Relaxed point defects in YAl3N4 (Cm)

Each is one defect in a periodic cell, named by the atoms that it adds and removes. Nearby atoms may have rearranged, and its site needn't be the most stable one. Unless it was free, the lattice is the bulk crystal's, which may come from another functional.

One interstitial Be atom (Al24BeN32Y8, net moment 1.8 μB), relaxed in r2SCAN with the lattice free:
65
Lattice="2.6461 -6.4954 -4.9754 -2.6461 -6.4954 4.9755 -17.4884 0 9.6364" pbc="T T T"
N -2.015 -6.523 -1.229
Al -3.01 -8.133 -0.862
Al -2.922 -5.008 -0.54
Y -0.099 -3.273 -0.157
Y -0.09 -6.673 -0.075
N -3.478 -11.332 1.073
Y -1.589 -9.768 1.067
N -3.478 -8.205 1.073
N -5.922 -6.495 1.127
N -3.035 -4.942 1.436
N -3.035 -1.604 1.436
Al -4.359 -9.768 1.791
Al -4.185 -6.566 1.867
Al -4.045 -3.273 2.011
Al -7.383 -6.542 2.245
Al -6.77 -9.768 2.774
N -7.26 -4.887 3.117
N -7.26 -1.659 3.117
N -7.206 -11.469 3.397
N -7.206 -8.068 3.397
N -10.874 -8.007 3.513
N -10.675 -4.852 3.61
N -4.892 -9.768 3.719
N -4.661 -6.519 3.747
N -4.687 -3.273 3.805
Al -5.656 -4.908 4.113
Al -11.598 -6.339 4.247
Al -5.568 -8.033 4.435
Y -8.907 -11.341 4.771
Y -8.907 -8.196 4.771
Y -8.729 -4.899 4.76
Y -8.729 -1.647 4.76
Y -2.736 -6.369 4.9
N -14.631 -8.127 5.912
N -14.529 -4.677 5.888
N -12.172 -3.273 5.914
N -8.343 -9.768 6.133
N -8.568 -6.547 6.102
N -8.716 -3.273 6.12
N -11.87 -9.768 6.249
N -11.806 -6.494 6.192
Al -12.892 -11.388 6.725
Al -12.892 -8.149 6.725
Al -12.776 -4.898 6.656
Al -12.776 -1.647 6.656
Al -6.831 -6.476 6.843
Al -9.985 -9.768 7.139
Al -16.1 -8.183 7.136
Al -10.029 -6.499 7.22
Al -15.223 -4.966 7.605
Al -15.223 -1.58 7.605
N -15.849 -6.604 8.194
N -16.023 -9.768 8.26
N -15.728 -3.273 8.277
N -13.52 -5.034 8.488
N -13.321 -8.189 8.586
Al -14.254 -9.768 9.05
Al -14.244 -6.703 9.223
Al -14.094 -3.273 9.35
Be -16.44 -9.768 10.068
N -17.175 -8.364 10.864
N -17.277 -4.915 10.888
N -14.452 -6.548 11.168
Al -18.746 -4.858 12.111
N -18.495 -6.437 13.169
